Relaxed surfaces of Mo2Fe3Si (P63/mmc)

Miller indices refer to the conventional cell with roughly a = 4.7 Å, c = 7.6 Å. A slab's termination, or an adsorbate's site, needn't be the most stable one. Unless it was free, the lattice is the bulk crystal's, which may come from another functional.

A (11-20) slab (24 Fe, 16 Mo and 8 Si atoms, net moment 62.3 μB), relaxed in r2SCAN:
48
Lattice="7.8674 0 0 0 8.1933 0 0 0 23.9968" pbc="T T F"
Fe 5.901 0.335 7.287
Fe 1.967 7.859 7.287
Fe 5.901 2.658 8.341
Fe 1.967 5.535 8.341
Si 0 4.097 8.448
Si 3.934 4.097 8.448
Mo 0.469 1.396 8.657
Mo 3.465 1.396 8.657
Mo 4.403 6.797 8.657
Mo 7.398 6.797 8.657
Fe 1.967 3.41 9.516
Fe 5.901 4.784 9.516
Fe 5.901 0.691 9.58
Fe 1.967 7.503 9.58
Fe 1.967 1.404 10.828
Mo 4.431 2.727 10.807
Mo 7.37 2.727 10.807
Mo 0.497 5.466 10.807
Mo 3.437 5.466 10.807
Fe 5.901 6.789 10.828
Si 0 0 10.869
Si 3.934 0 10.869
Fe 1.967 3.408 11.943
Fe 5.901 4.786 11.943
Fe 5.901 0.689 12.054
Fe 1.967 7.504 12.054
Si 0 4.097 13.128
Si 3.934 4.097 13.128
Mo 0.497 1.37 13.19
Mo 3.437 1.37 13.19
Fe 5.901 2.692 13.169
Fe 1.967 5.501 13.169
Mo 4.431 6.824 13.19
Mo 7.37 6.824 13.19
Fe 1.967 3.406 14.417
Fe 5.901 4.787 14.417
Fe 5.901 0.687 14.481
Fe 1.967 7.506 14.481
Mo 4.403 2.7 15.339
Mo 7.398 2.7 15.339
Mo 0.469 5.493 15.339
Mo 3.465 5.493 15.339
Si 0 0 15.549
Si 3.934 0 15.549
Fe 1.967 1.439 15.655
Fe 5.901 6.755 15.655
Fe 1.967 3.762 16.71
Fe 5.901 4.431 16.71

A (11-20) slab with O added as an adsorbate (24 Fe, 16 Mo, 1 O and 8 Si atoms, net moment 62.2 μB), relaxed in r2SCAN with the first 26 atoms held:
49
Lattice="7.8674 0 0 0 8.1933 0 0 0 23.9968" pbc="T T F"
Fe 5.901 0.335 6.037
Fe 1.967 7.859 6.037
Fe 5.901 2.658 7.091
Fe 1.967 5.535 7.091
Si 0 4.097 7.198
Si 3.934 4.097 7.198
Mo 0.469 1.396 7.407
Mo 3.465 1.396 7.407
Mo 4.403 6.797 7.407
Mo 7.398 6.797 7.407
Fe 5.901 0.691 8.33
Fe 1.967 3.41 8.266
Fe 5.901 4.784 8.266
Fe 1.967 7.503 8.33
Si 0 0 9.619
Si 3.934 0 9.619
Fe 1.967 1.404 9.578
Mo 4.431 2.727 9.557
Mo 7.37 2.727 9.557
Mo 0.497 5.466 9.557
Mo 3.437 5.466 9.557
Fe 5.901 6.789 9.578
Fe 1.967 3.408 10.693
Fe 5.901 4.786 10.693
Fe 5.901 0.689 10.804
Fe 1.967 7.504 10.804
Mo 0.498 1.367 11.933
Mo 3.437 1.374 11.935
Fe 5.905 2.694 11.92
Si 0 4.097 11.903
Si 3.934 4.097 11.881
Fe 1.963 5.499 11.92
Mo 4.431 6.819 11.935
Mo 7.369 6.826 11.933
Fe 5.896 0.719 13.237
Fe 1.971 3.399 13.164
Fe 5.896 4.795 13.164
Fe 1.972 7.475 13.237
Mo 4.373 2.688 14.088
Mo 7.396 2.672 14.11
Mo 0.472 5.521 14.11
Mo 3.495 5.505 14.088
Si 0 0 14.262
Si 3.934 0 14.308
Fe 1.992 1.415 14.403
Fe 5.875 6.778 14.403
Fe 1.94 3.692 15.47
Fe 5.928 4.501 15.47
O 0 4.097 15.623

A (11-20) slab (24 Fe, 16 Mo and 8 Si atoms, net moment 62.1 μB), relaxed in r2SCAN with the first 26 atoms held:
48
Lattice="7.8674 0 0 0 8.1933 0 0 0 23.9968" pbc="T T F"
Fe 5.901 0.335 6.037
Fe 1.967 7.859 6.037
Fe 5.901 2.658 7.091
Fe 1.967 5.535 7.091
Si 0 4.097 7.198
Si 3.934 4.097 7.198
Mo 0.469 1.396 7.407
Mo 3.465 1.396 7.407
Mo 4.403 6.797 7.407
Mo 7.398 6.797 7.407
Fe 5.901 0.691 8.33
Fe 1.967 3.41 8.266
Fe 5.901 4.784 8.266
Fe 1.967 7.503 8.33
Si 0 0 9.619
Si 3.934 0 9.619
Fe 1.967 1.404 9.578
Mo 4.431 2.727 9.557
Mo 7.37 2.727 9.557
Mo 0.497 5.466 9.557
Mo 3.437 5.466 9.557
Fe 5.901 6.789 9.578
Fe 1.967 3.408 10.693
Fe 5.901 4.786 10.693
Fe 5.901 0.689 10.804
Fe 1.967 7.504 10.804
Mo 0.501 1.367 11.936
Mo 3.44 1.371 11.944
Fe 5.9 2.692 11.918
Si 0 4.097 11.878
Si 3.934 4.097 11.881
Fe 1.968 5.501 11.918
Mo 4.428 6.823 11.944
Mo 7.366 6.827 11.936
Fe 5.897 0.689 13.232
Fe 1.97 3.406 13.17
Fe 5.898 4.787 13.17
Fe 1.971 7.504 13.232
Mo 4.414 2.703 14.091
Mo 7.409 2.693 14.086
Mo 0.458 5.5 14.086
Mo 3.453 5.491 14.091
Si 0 0 14.295
Si 3.934 0 14.304
Fe 1.972 1.438 14.402
Fe 5.896 6.756 14.402
Fe 1.825 3.756 15.466
Fe 6.043 4.437 15.467
